Relaxed structures: La2Ru3CoGa4

In La2Ru3CoGa4, every Ga atom was replaced by Al, Zn, In or Pb. Each began in the structure of La2Ru3CoGa4, and the atoms and the lattice relaxed within its symmetry.

La2Ru3CoGa4 (P-4m2), relaxed in PBEsol (our DFT code):
{"group": "P-4m2", "cell": {"a": 4.328, "c": 9.574}, "sites": [["Co", "1a", 0, 0, 0], ["Ga", "2g", 0, 0.5, 0.6212], ["Ga", "2g", 0, 0.5, 0.8887], ["La", "2g", 0, 0.5, 0.2514], ["Ru", "1b", 0.5, 0.5, 0], ["Ru", "1c", 0.5, 0.5, 0.5], ["Ru", "1d", 0, 0, 0.5]]}

La2Ru3CoGa4 (P-4m2), relaxed in vdW-DF3-opt2 (Quantum ESPRESSO):
{"group": "P-4m2", "cell": {"a": 4.355, "c": 9.613}, "sites": [["Co", "1a", 0, 0, 0], ["Ga", "2g", 0, 0.5, 0.6209], ["Ga", "2g", 0, 0.5, 0.889], ["La", "2g", 0, 0.5, 0.2513], ["Ru", "1b", 0.5, 0.5, 0], ["Ru", "1c", 0.5, 0.5, 0.5], ["Ru", "1d", 0, 0, 0.5]]}

La2Ru3CoGa4 (P-4m2), relaxed in HSE06 (our DFT code):
{"group": "P-4m2", "cell": {"a": 4.442, "c": 9.36}, "sites": [["Co", "1a", 0, 0, 0], ["Ga", "2g", 0, 0.5, 0.6112], ["Ga", "2g", 0, 0.5, 0.8971], ["La", "2g", 0, 0.5, 0.2563], ["Ru", "1b", 0.5, 0.5, 0], ["Ru", "1c", 0.5, 0.5, 0.5], ["Ru", "1d", 0, 0, 0.5]]}

La2Ru3CoGa4 (P-4m2), relaxed in HSE12s (our DFT code):
{"group": "P-4m2", "cell": {"a": 4.461, "c": 9.295}, "sites": [["Co", "1a", 0, 0, 0], ["Ga", "2g", 0, 0.5, 0.6095], ["Ga", "2g", 0, 0.5, 0.8989], ["La", "2g", 0, 0.5, 0.2563], ["Ru", "1b", 0.5, 0.5, 0], ["Ru", "1c", 0.5, 0.5, 0.5], ["Ru", "1d", 0, 0, 0.5]]}

La2Ru3CoAl4 (P-4m2), relaxed in PBEsol (our DFT code):
{"group": "P-4m2", "cell": {"a": 4.392, "c": 9.474}, "sites": [["Al", "2g", 0, 0.5, 0.6108], ["Al", "2g", 0, 0.5, 0.8958], ["Co", "1a", 0, 0, 0], ["La", "2g", 0, 0.5, 0.2536], ["Ru", "1b", 0.5, 0.5, 0], ["Ru", "1c", 0.5, 0.5, 0.5], ["Ru", "1d", 0, 0, 0.5]]}

La2Ru3CoAl4 (P-4m2), relaxed in HSE12s (our DFT code):
{"group": "P-4m2", "cell": {"a": 4.453, "c": 9.379}, "sites": [["Al", "2g", 0, 0.5, 0.6029], ["Al", "2g", 0, 0.5, 0.904], ["Co", "1a", 0, 0, 0], ["La", "2g", 0, 0.5, 0.2555], ["Ru", "1b", 0.5, 0.5, 0], ["Ru", "1c", 0.5, 0.5, 0.5], ["Ru", "1d", 0, 0, 0.5]]}

La2Ru3CoZn4 (P-4m2), spin-polarized, unstable to distortion according to a learned potential, relaxed in PBEsol (our DFT code):
{"group": "P-4m2", "cell": {"a": 4.424, "c": 9.024}, "sites": [["Co", "1a", 0, 0, 0], ["La", "2g", 0, 0.5, 0.2541], ["Ru", "1b", 0.5, 0.5, 0], ["Ru", "1c", 0.5, 0.5, 0.5], ["Ru", "1d", 0, 0, 0.5], ["Zn", "2g", 0, 0.5, 0.6223], ["Zn", "2g", 0, 0.5, 0.8917]]}

La2Ru3CoZn4 (P-4m2), spin-polarized, unstable to distortion according to a learned potential, relaxed in HSE12s (our DFT code) (doubtful):
{"group": "P-4m2", "cell": {"a": 4.553, "c": 9.173}, "sites": [["Co", "1a", 0, 0, 0], ["La", "2g", 0, 0.5, 0.2771], ["Ru", "1b", 0.5, 0.5, 0], ["Ru", "1c", 0.5, 0.5, 0.5], ["Ru", "1d", 0, 0, 0.5], ["Zn", "2g", 0, 0.5, 0.6164], ["Zn", "2g", 0, 0.5, 0.8958]]}

La2Ru3CoIn4 (P-4m2), unstable to distortion according to a learned potential, relaxed in PBEsol (our DFT code):
{"group": "P-4m2", "cell": {"a": 4.641, "c": 9.955}, "sites": [["Co", "1a", 0, 0, 0], ["In", "2g", 0, 0.5, 0.6181], ["In", "2g", 0, 0.5, 0.8935], ["La", "2g", 0, 0.5, 0.2626], ["Ru", "1b", 0.5, 0.5, 0], ["Ru", "1c", 0.5, 0.5, 0.5], ["Ru", "1d", 0, 0, 0.5]]}

La2Ru3CoIn4 (P-4m2), unstable to distortion according to a learned potential, relaxed in HSE12s (our DFT code):
{"group": "P-4m2", "cell": {"a": 4.767, "c": 9.677}, "sites": [["Co", "1a", 0, 0, 0], ["In", "2g", 0, 0.5, 0.6114], ["In", "2g", 0, 0.5, 0.9021], ["La", "2g", 0, 0.5, 0.2636], ["Ru", "1b", 0.5, 0.5, 0], ["Ru", "1c", 0.5, 0.5, 0.5], ["Ru", "1d", 0, 0, 0.5]]}

La2Ru3CoPb4 (P-4m2), unstable to distortion according to a learned potential, relaxed in PBEsol (our DFT code):
{"group": "P-4m2", "cell": {"a": 4.505, "c": 11.172}, "sites": [["Co", "1a", 0, 0, 0], ["La", "2g", 0, 0.5, 0.2628], ["Pb", "2g", 0, 0.5, 0.6215], ["Pb", "2g", 0, 0.5, 0.8849], ["Ru", "1b", 0.5, 0.5, 0], ["Ru", "1c", 0.5, 0.5, 0.5], ["Ru", "1d", 0, 0, 0.5]]}

La2Ru3CoPb4 (P-4m2), unstable to distortion according to a learned potential, relaxed in vdW-DF3-opt2 (Quantum ESPRESSO):
{"group": "P-4m2", "cell": {"a": 4.539, "c": 11.204}, "sites": [["Co", "1a", 0, 0, 0], ["La", "2g", 0, 0.5, 0.2627], ["Pb", "2g", 0, 0.5, 0.6212], ["Pb", "2g", 0, 0.5, 0.8853], ["Ru", "1b", 0.5, 0.5, 0], ["Ru", "1c", 0.5, 0.5, 0.5], ["Ru", "1d", 0, 0, 0.5]]}

La2Ru3CoPb4 (P-4m2), unstable to distortion according to a learned potential, relaxed in HSE06 (our DFT code):
{"group": "P-4m2", "cell": {"a": 4.583, "c": 10.966}, "sites": [["Co", "1a", 0, 0, 0], ["La", "2g", 0, 0.5, 0.2615], ["Pb", "2g", 0, 0.5, 0.6174], ["Pb", "2g", 0, 0.5, 0.8887], ["Ru", "1b", 0.5, 0.5, 0], ["Ru", "1c", 0.5, 0.5, 0.5], ["Ru", "1d", 0, 0, 0.5]]}

La2Ru3CoPb4 (P-4m2), unstable to distortion according to a learned potential, relaxed in HSE12s (our DFT code):
{"group": "P-4m2", "cell": {"a": 4.612, "c": 10.844}, "sites": [["Co", "1a", 0, 0, 0], ["La", "2g", 0, 0.5, 0.2602], ["Pb", "2g", 0, 0.5, 0.6158], ["Pb", "2g", 0, 0.5, 0.8894], ["Ru", "1b", 0.5, 0.5, 0], ["Ru", "1c", 0.5, 0.5, 0.5], ["Ru", "1d", 0, 0, 0.5]]}

La2Ru3CoAl4 (P-4m2), held on the lattice of La2Ru3CoGa4, relaxed in r2SCAN (our DFT code):
{"group": "P-4m2", "cell": {"a": 4.379, "c": 9.603}, "sites": [["Al", "2g", 0, 0.5, 0.6098], ["Al", "2g", 0, 0.5, 0.8965], ["Co", "1a", 0, 0, 0], ["La", "2g", 0, 0.5, 0.2529], ["Ru", "1b", 0.5, 0.5, 0], ["Ru", "1c", 0.5, 0.5, 0.5], ["Ru", "1d", 0, 0, 0.5]]}

La2Ru3CoAl4 (P-4m2), held on the lattice of La2Ru3CoGa4, relaxed in PBEsol (our DFT code):
{"group": "P-4m2", "cell": {"a": 4.328, "c": 9.573}, "sites": [["Al", "2g", 0, 0.5, 0.6138], ["Al", "2g", 0, 0.5, 0.8941], ["Co", "1a", 0, 0, 0], ["La", "2g", 0, 0.5, 0.2521], ["Ru", "1b", 0.5, 0.5, 0], ["Ru", "1c", 0.5, 0.5, 0.5], ["Ru", "1d", 0, 0, 0.5]]}

La2Ru3CoAl4 (P-4m2), held on the lattice of La2Ru3CoGa4, relaxed in HSE12s (our DFT code):
{"group": "P-4m2", "cell": {"a": 4.459, "c": 9.297}, "sites": [["Al", "2g", 0, 0.5, 0.6033], ["Al", "2g", 0, 0.5, 0.9037], ["Co", "1a", 0, 0, 0], ["La", "2g", 0, 0.5, 0.2552], ["Ru", "1b", 0.5, 0.5, 0], ["Ru", "1c", 0.5, 0.5, 0.5], ["Ru", "1d", 0, 0, 0.5]]}
